Relaxed structures: amorphous Hf0.8Ho0.2O1.63N0.18 on GaN

The learned potential PET-MAD made the insulator by melting and quenching. DFT then relaxed each cell, the stacks only partly.

A cell of the glass alone (Hf28Ho7N7O56), relaxed in r2SCAN:
98
Lattice="11.052 0.1463 -0.1205 0.1463 11.1898 0.0306 -0.1205 0.0306 10.8895" pbc="T T T"
Hf 10.81 0.88 0.023
O 3.347 7.086 0.131
Ho 5.18 2.925 0.274
O 8.995 8.533 0.309
O 9.216 5.23 0.379
O 9.731 2.539 0.635
O 3.609 4.455 0.736
O 9.325 11.141 0.778
O 0.858 10.043 0.877
O 6.481 5.822 1.146
O 3.496 1.822 1.23
Hf 2.76 11.166 1.193
Hf 7.943 1.522 1.379
Hf 7.457 7.728 1.398
O 1.221 5.661 1.566
Hf 10.295 9.444 1.626
O 6.909 3.255 1.677
N 5.592 8.459 1.652
O 0.987 1.3 1.77
O 6.392 0.422 1.943
Ho 4.299 6.325 2.034
Hf 2.2 3.298 2.09
Hf 10.358 5.51 2.079
O 10.687 7.639 2.503
O 0.194 3.646 2.725
O 8.38 6.304 2.677
Hf 5.784 10.037 2.848
O 3.727 10.474 2.944
Hf 6.959 4.707 3.035
N 8.186 9.14 3.092
O 3.096 7.729 3.157
O 10.666 10.754 3.183
N 3.101 4.723 3.305
O 8.653 1.431 3.449
Ho -0.011 1.701 3.71
O 5.576 6.033 3.913
Ho 1.576 6.403 3.926
O 2.173 2.004 4.048
O 8.432 3.908 4.138
O 10.476 5.856 4.208
Hf 9.241 7.52 4.167
N 5.837 3.342 4.308
Hf 9.074 10.631 4.339
Hf 3.165 9.153 4.539
O 5.515 9.459 4.79
Hf 4.315 4.568 4.859
O 1.294 8.346 4.948
Hf 7.395 2.352 5.038
O 7.256 0.286 5.247
O 9.805 9.023 5.372
O 8.085 6.566 5.47
O 0.05 3.189 5.708
O 2.152 10.572 5.735
O 10.374 0.317 5.84
Hf 2.838 1.252 5.812
O 2.389 5.644 5.846
Ho 6.026 7.336 5.813
Ho 9.363 4.8 5.902
O 3.881 7.915 5.909
O 3.496 3.304 6.344
O 4.477 0.448 6.507
Hf 0.523 9.382 6.481
O 8.759 2.668 6.612
Hf 6.238 10.592 6.616
O 5.043 5.54 6.727
Hf 1.465 4.143 6.841
O 10.974 5.769 6.928
Hf 10.615 1.851 7.116
O 6.338 2.685 7.248
O 6.766 8.78 7.223
N 1.661 1.762 7.365
Hf 3.074 6.973 7.463
N 1.375 7.988 7.776
Hf 4.899 3.855 7.903
O 10.026 9.096 8.007
O 7.403 11.198 8.177
Hf 10.69 7.161 8.296
O 0.318 3.489 8.47
O 2.687 5.055 8.549
Hf 7.78 1.939 8.615
O 4.337 7.945 8.609
O 8.619 6.791 8.73
N 9.858 1.592 9.047
O 8.393 4.045 9.035
Ho 8.113 9.01 8.958
O 3.999 2.565 9.233
Hf 2.046 2.3 9.313
O 5.801 4.592 9.541
O 0.151 5.807 9.914
Hf 10.14 3.895 10.003
Hf 7.444 5.673 10.005
O 1.563 0.666 10.188
O 6.612 7.702 10.224
O 6.924 1.839 10.391
Hf 4.594 8.458 10.481
Hf 2.039 5.527 10.611
O 1.203 3.473 10.852
O 3.875 10.234 10.868

A cell of the glass alone (Hf28Ho7N7O56), relaxed in r2SCAN:
98
Lattice="11.0179 0.1499 0.0121 0.1499 10.7939 -0.0074 0.0121 -0.0074 10.9683" pbc="T T T"
Ho 2.681 1.051 0.024
O 6.149 2.551 0.004
Hf 10.842 5.718 0.323
Hf 3.915 7.071 0.338
O 1.644 6.635 0.511
Hf 8.943 9.627 0.559
O 10.771 10.393 0.665
O 7.921 0.673 0.796
O 3.369 3.071 0.78
Ho 10.043 1.899 0.948
Ho 7.326 6.469 0.994
Hf 1.099 8.531 1.098
O 4.39 0.139 1.236
O 4.483 5.352 1.286
O 5.608 7.853 1.278
Hf 6.057 1.237 1.512
O 10.408 4.11 1.493
O 1.256 1.375 1.599
O 3.095 8.385 1.756
O 10.084 6.595 2.399
N 8.723 9.241 2.548
Hf 3.605 4 2.642
O 7.794 4.961 2.559
Hf 4.755 9.282 2.604
O 5.117 2.555 2.817
O 7.588 2.111 2.862
O 10.018 0.98 2.974
O 0.65 8.734 3.112
Hf 9.724 4.809 3.285
O 6.222 10.754 3.271
Hf 0.886 1.537 3.496
Hf 8.269 0.309 3.694
O 2.58 5.36 3.705
Hf 6.695 3.676 3.768
Hf 9.741 8.124 3.849
O 5.115 4.914 3.89
N 2.717 2.567 4.009
O 11.017 3.382 3.986
N 3.492 10.311 3.971
O 5.157 7.896 4.129
Hf 4.279 1.303 4.432
Hf 1.867 9.346 4.657
Hf 4.071 6.335 4.911
O 8.334 4.104 5.027
O 10.717 5.736 5.024
O 8.36 6.947 4.989
O 0.946 0.383 5.145
Ho 1.54 4.166 5.231
O 8.264 9.639 5.199
O 2.369 7.457 5.432
O 8.933 1.155 5.49
N 6.009 2.531 5.461
O 10.704 8.931 5.531
Ho 6.663 8.229 5.828
Hf 9.122 5.607 6.302
O 3.727 1.41 6.442
O 3.555 4.599 6.433
Hf 7.778 2.503 6.498
O 5.028 6.881 6.566
O 2.039 9.503 6.818
Hf 0.756 7.726 6.929
Hf 9.315 10.324 6.902
Hf 1.751 0.979 7.008
Hf 4.728 3.055 7.127
N 1.225 3.016 7.258
O 5.54 9.436 7.308
O 9.214 3.828 7.503
O 7.729 0.797 7.649
O 10.414 6.529 7.609
O 10.709 0.878 7.729
Ho 3.738 8.258 7.667
O 8.089 8.791 7.788
O 7.881 6.167 7.879
O 2.077 6.907 8.113
N 6.582 3.121 8.22
O 10.698 9.035 8.246
Ho 2.32 4.805 8.505
Hf 10.764 2.96 8.641
O 2.145 0.454 8.847
O 3.804 3.13 8.957
Hf 9.245 7.52 9.055
Hf 6.355 9.174 9.097
Hf 7.84 4.597 9.2
Hf 0.379 10.426 9.542
Hf 7.466 1.432 9.583
O 9.215 10.731 9.634
O 0.517 4.395 9.724
O 4.701 8.195 9.66
O 3.772 5.641 9.821
O 6.022 0.082 9.942
O 8.901 2.882 9.976
O 0.343 1.6 10.162
N 9.056 5.861 10.363
O 7.761 8.294 10.426
O 6.431 5.249 10.454
Hf 4.739 4.018 10.561
O 1.95 9.617 10.65
O 10.446 8.025 10.811

A cell of the glass alone (Hf28Ho7N7O56), relaxed in r2SCAN:
98
Lattice="11.0746 0.0562 -0.0793 0.0562 10.9757 0.0661 -0.0793 0.0661 11.2724" pbc="T T T"
O 8.905 0.965 0.194
Hf 10.577 2.575 0.198
O 10.106 9.073 0.213
O 6.983 6.625 0.296
N 5.446 10.229 0.649
O 4.462 7.765 0.703
Hf 8.437 5.407 0.906
O 6.593 2.134 1.025
Hf 6.501 8.455 1.042
Hf 3.4 9.539 1.132
N 3.199 0.762 1.205
O 9.205 3.525 1.334
Hf 0.306 7.776 1.253
Hf 9.734 10.646 1.55
Hf 5.207 0.899 1.692
O 1.417 9.428 1.725
O 11.051 1.428 1.91
O 9.795 6.577 1.939
O 8.065 9.496 1.958
Hf 1.844 1.306 2.611
Ho 7.784 2.743 2.843
O 7.572 5.022 2.827
O 8.784 0.655 3.122
O 0.986 7.047 3.126
O 6.539 7.912 3.222
O 3.564 8.851 3.172
O 10.382 9.28 3.174
O 2.551 2.961 3.299
O 5.597 10.744 3.341
O 5.533 2.31 3.651
Hf 10.489 6.232 3.801
Hf 8.485 9.267 3.963
Ho 1.559 8.974 4.08
O 1.522 0.255 4.236
O 10.918 4.417 4.32
Hf 6.738 6.086 4.325
Hf 5.108 8.991 4.37
N 4.911 5.19 4.463
Hf 3.948 3.419 4.588
O 8.78 7.233 4.688
Ho 10.19 1.252 4.815
O 8.492 2.713 4.908
Hf 5.618 0.811 5.101
O 6.978 10.014 5.251
O 2.494 7.419 5.543
O 9.487 10.325 5.483
O 4.247 10.371 5.575
O 11.026 6.593 5.842
N 5.602 7.503 5.777
O 0.795 2.228 6.024
O 7.639 5.207 5.976
Hf 4.012 6.196 5.976
N 4.253 2.06 6.108
O 2.669 4.512 6.104
Hf 0.614 4.127 6.265
Ho 2.392 0.489 6.418
O 1.242 9.519 6.437
O 6.834 1.325 6.678
Hf 8.171 3.273 6.795
Hf 9.097 6.507 6.8
Hf 8.223 10.597 7.023
O 9.379 1.493 7.081
O 9.784 4.458 7.122
Hf 1.176 7.712 7.094
O 8.4 8.447 7.127
O 4.807 5.316 7.647
Hf 6.393 8.004 7.57
Hf 5.185 1.954 8.022
O 6.466 9.938 7.954
O 1.227 0.737 8.236
O 1.121 4.626 8.317
O 2.551 6.905 8.301
O 10.581 7.177 8.292
O 4.06 0.293 8.374
O 6.794 3.331 8.411
O 7.624 6.561 8.428
Hf 3.139 4.674 8.558
O 9.423 10.332 8.729
Hf 10.46 0.99 8.798
O 3.659 2.824 9.079
O 5.08 7.912 9.092
O 9.443 2.613 9.641
Ho 6.12 5.524 9.649
O 6.173 1.041 9.663
Ho 9.004 8.314 9.696
Hf 5.328 10.038 9.76
Hf 0.244 5.712 9.937
Ho 2.526 0.865 9.968
O 3.924 5.485 10.175
Hf 3.262 7.501 10.242
N 3.169 9.613 10.335
O 7.101 9.043 10.435
Hf 7.5 2.297 10.496
O 0.433 1.058 10.646
O 9.561 6.248 10.635
O 7.31 4.256 10.847
N 1.329 7.046 11.002
O 0.545 4.087 11.063

A cell of the glass alone (Hf28Ho7N7O56), relaxed in r2SCAN:
98
Lattice="10.7864 0.1249 -0.0674 0.1249 11.1312 0.4645 -0.0674 0.4645 10.738" pbc="T T T"
O 9.741 3.154 0.209
O 2.007 5.558 0.525
Ho 5.921 1.326 0.796
O 3.911 2.524 0.789
O 7.623 6.584 0.82
O 4.541 5.629 0.941
Hf 8.594 9.897 0.907
O 10.336 8.352 0.99
O 1.41 3.272 1.134
Hf 2.393 1.254 1.632
Hf 3.181 4.255 1.649
N 6.97 4.149 1.79
O 2.167 10.292 1.772
Hf 4.029 9.424 1.858
O 10.119 11.049 1.866
Hf 9.457 6.754 1.954
Hf 6.191 6.106 2.133
O 7.021 10.574 2.065
Hf 10.44 3.146 2.175
O 4.052 0.177 2.395
Hf 0.8 8.982 2.479
O 5.534 8.185 2.733
N 10.218 4.963 2.761
O 8.675 8.729 2.773
O 6.188 1.665 2.908
O 2.711 8.166 2.911
O 8.839 2.253 3.11
N 0.864 1.611 3.228
O 3.455 2.798 3.301
O 7.919 6.428 3.338
Hf 9.811 0.469 3.511
O 2.947 5.338 3.463
Hf 7.113 3.267 3.611
Hf 6.911 9.415 3.669
N 0.35 7.172 3.819
O 5.816 5.155 4.047
Hf 4.664 1.021 4.15
O 0.334 9.847 4.155
Hf 2.394 7.013 4.555
Hf 10.522 5.41 4.714
Hf 4.035 4.104 4.788
O 8.448 10.45 4.801
O 5.485 2.713 5.072
O 8.348 4.31 5.138
Ho 9.69 8.646 5.104
O 5.793 10.514 5.079
O 2.913 0.436 5.18
Hf 7.348 6.138 5.25
O 7.205 8.159 5.339
O 10.363 0.803 5.402
Hf 1.267 1.76 5.383
O 0.012 3.472 5.795
O 3.447 8.407 5.787
O 3.729 5.825 5.932
O 9.332 6.525 5.906
O 2.605 3.335 6.007
O 1.241 5.96 6.125
O 6.179 5.906 6.85
Ho 7.178 10.079 6.827
N 0.789 9.157 6.95
O 8.337 0.534 6.963
Hf 2.622 9.951 7.002
Hf 9.289 3.814 7.1
Hf 4.639 7.331 7.168
O 1.27 0.764 7.308
O 7.28 3.374 7.415
Hf 2.591 4.827 7.585
Ho 10.765 7.303 7.582
N 9.017 8.889 7.635
Hf 10.249 10.711 7.765
O 4.133 3.389 8.078
O 6.022 8.574 8.115
O 9.521 2.331 8.329
O 9.903 5.216 8.337
Hf 7.501 1.595 8.444
Hf 5.812 4.486 8.398
O 3.4 8.432 8.417
O 3.647 10.918 8.504
O 6.184 11.413 8.514
N 4.168 5.917 8.641
Ho 2.766 1.719 8.7
O 1.473 3.69 8.813
O 1.539 6.326 8.886
O 7.046 5.818 9.341
Ho 7.822 7.865 9.297
Hf 5.091 10.005 9.526
O 10.013 10.749 9.763
O 6.616 3.308 9.924
Hf 3.244 7.044 10.048
Ho 10.308 1.504 10.193
Hf 0.504 4.937 10.165
O 7.923 1.114 10.362
O 7.133 9.54 10.405
O 1.64 1.517 10.494
Hf 7.938 4.851 10.823
O 9.704 6.229 10.761
O 4.044 8.738 10.924
O 4.725 11.262 11.086

A cell of the glass alone (Hf28Ho7N7O56), relaxed in r2SCAN:
98
Lattice="10.8797 0.1862 0.1616 0.1862 11.0678 0.0894 0.1616 0.0894 11.0715" pbc="T T T"
O 2.45 3.671 0.156
O 0.258 7.318 0.219
Hf 1.605 5.502 0.252
Hf 4.07 9.825 0.33
O 3.701 0.881 0.412
O 2.002 9.839 0.428
Ho 7.096 4.155 0.855
Hf 5.606 1.213 0.962
N 10.011 10.222 1.02
O 0.703 1.649 1.079
O 9.205 3.57 1.452
O 2.711 6.684 1.497
O 7.63 0.965 1.593
O 6.253 5.993 1.705
Hf 9.864 8.346 1.699
O 4.813 8.641 1.814
Hf 0.798 10.792 1.862
O 5.713 2.935 1.961
O 0.836 4.912 2.128
O 7.875 8.425 2.199
Ho 2.146 3.059 2.401
Hf 4.418 6.722 2.682
O 9.644 6.457 2.756
O 0.416 8.614 2.847
O 5.145 11.111 2.756
O 3.797 4.637 2.959
Hf 1.393 6.842 3.114
Hf 6.282 9.418 3.129
Hf 9.887 4.407 3.216
Hf 7.589 6.585 3.209
O 7.683 4.575 3.409
O 2.121 10.903 3.393
O 10.157 0.352 3.472
Hf 8.32 1.132 3.453
Hf 5.007 3.251 3.797
O 3.494 2.022 3.921
O 0.637 3.251 3.946
N 5.947 7.471 4.026
N 3.025 7.49 4.074
O 7.756 10.549 4.244
Hf 3.83 11.07 4.446
O 9.176 2.649 4.494
O 6.642 2.006 4.616
O 0.929 6.255 4.965
O 5.45 9.798 4.974
O 9.504 4.947 5.218
O 8.379 7.373 5.157
Ho 0.463 10.426 5.194
O 5.314 4.375 5.338
Ho 7.541 3.88 5.67
O 2.616 9.825 5.769
Hf 10.647 3.204 5.937
Hf 2.242 7.633 5.977
Hf 6.526 7.851 5.994
Ho 6.527 0.27 6.058
O 0.703 1.334 6.182
Hf 10.032 6.65 6.213
O 4.323 0.595 6.286
N 11.038 8.48 6.474
N 6.617 6.041 6.928
O 3.552 6.315 6.94
O 0.306 4.687 7.004
O 9.819 10.922 6.959
O 7.544 9.344 7.125
O 9.001 2.884 7.229
Hf 4.837 4.633 7.279
O 6.291 3.23 7.501
O 5.095 8.759 7.507
Hf 3.581 10.32 7.604
Hf 9.623 9.195 7.883
O 9.1 7.066 8.033
O 2.563 8.556 8.048
O 3.225 3.648 8.15
O 6.927 0.647 8.268
Ho 10.938 0.917 8.385
O 2.183 0.368 8.587
Hf 1.45 4.58 8.579
Hf 7.637 2.513 8.818
Hf 7.327 6.197 8.799
Hf 4.208 7.24 8.775
Hf 6.569 9.76 9.007
O 5.219 5.501 9.098
O 0.984 2.581 9.195
O 11.097 9.785 9.176
N 2.198 6.351 9.441
O 4.689 10.529 9.39
O 6.359 7.782 9.535
Ho 3.072 2.045 9.714
O 8.5 9.622 9.669
O 7.898 4.511 9.763
N 9.332 1.659 10.016
Hf 1.605 8.488 9.972
O 11.058 4.877 10.434
O 3.694 8.306 10.386
O 6.434 2.433 10.527
Hf 10.585 2.975 11.01
Hf 8.7 11.082 11.065
O 6.508 10.545 11.194

A cell of the glass alone (Hf28Ho7N7O56), relaxed in r2SCAN:
98
Lattice="11.0101 0.2675 -0.2656 0.2675 10.8585 -0.0741 -0.2656 -0.0741 10.9125" pbc="T T T"
Hf 9.646 4.886 -0.183
O 9.585 9.69 -0.147
N 7.391 0.574 -0.037
Hf 7.353 2.587 0.004
O 0.592 4.373 -0.01
O 1.592 7.055 0.053
O 1.165 9.812 0.111
O 9.366 2.911 0.243
O 4.139 6.079 0.361
O 5.526 3.603 0.507
Hf 11.028 8.507 0.462
Hf 2.283 5.246 0.682
Hf 0.336 0.843 1.145
O 4.428 1.011 1.125
O 6.811 5.956 1.305
O 3.413 8.664 1.386
O 3.021 3.334 1.734
Ho 8.376 10.322 1.706
O 9.657 5.141 1.796
Ho 5.289 7.524 1.859
O 6.198 9.527 1.872
O 9.781 0.844 2.08
O 7.411 2.717 2.11
O 9.479 8.252 2.064
O 0.449 2.627 2.223
O 1.91 0.405 2.446
Hf 6.023 4.2 2.483
O 0.742 8.907 2.524
Ho 9.428 3.007 2.742
N 1.987 5.691 2.726
Hf 8.548 6.536 2.684
Hf 3.648 1.526 2.868
Hf 2.675 9.388 3.052
Hf 1.449 3.831 3.35
O 6.941 7.597 3.424
N 5.294 2.599 3.715
O 7.618 4.934 3.715
O 4.251 8.124 3.775
O 4.254 10.663 3.788
N 4.978 5.446 3.858
Hf 10.773 8.471 3.92
O 7.579 10.628 3.853
Hf 5.931 9.491 4.059
Hf 3.074 6.471 4.266
O 9.732 6.796 4.291
O 2.731 2.774 4.473
O 8.848 2.003 4.634
Hf 6.833 1.68 4.711
O 0.093 3.89 4.843
N 1.712 8.005 4.854
Hf 6.635 6.261 5.114
O 9.929 9.794 5.126
O 0.9 0.815 5.438
Hf 4.604 3.787 5.353
O 6.452 8.233 5.708
Hf 10.042 0.927 5.81
O 2.948 5.259 5.844
O 5.866 0.249 5.886
N 6.348 2.888 6.307
Hf 1.65 2.384 6.365
Hf 10.244 4.829 6.352
O 8.209 5.457 6.404
O 5.541 5.315 6.497
Ho 7.857 9.699 6.501
O 10.503 2.767 6.762
O 3.67 2.813 6.95
O 10.59 6.72 7.073
Ho 1.373 7.682 7.101
O 8.771 0.543 7.294
O 1.21 4.176 7.509
Hf 5.611 1.4 7.705
Hf 6.979 4.343 7.835
O 0.786 9.476 7.945
Hf 3.201 4.905 7.998
O 1.645 1.376 8.094
O 8.814 8.854 8.24
O 6.743 10.544 8.323
Hf 8.975 6.918 8.386
O 9.479 4.645 8.484
N 2.883 6.803 8.48
O 7.043 6.432 8.64
O 7.025 2.413 8.774
O 5.095 4.57 8.835
Ho 0.35 2.838 9.218
Hf 1.554 10.659 9.255
Hf 8.735 10.813 9.259
O 4.479 1.343 9.392
O 10.321 1.017 9.623
O 3.327 9.731 9.581
O 2.613 3.987 9.8
O 7.407 4.522 10.121
Hf 5.809 5.838 10.238
Hf 3.131 7.843 10.239
O 9.57 6.879 10.291
O 5.246 7.907 10.466
Ho 5.373 10.292 10.551
O 1.61 1.542 10.724
Hf 3.512 2.418 10.762
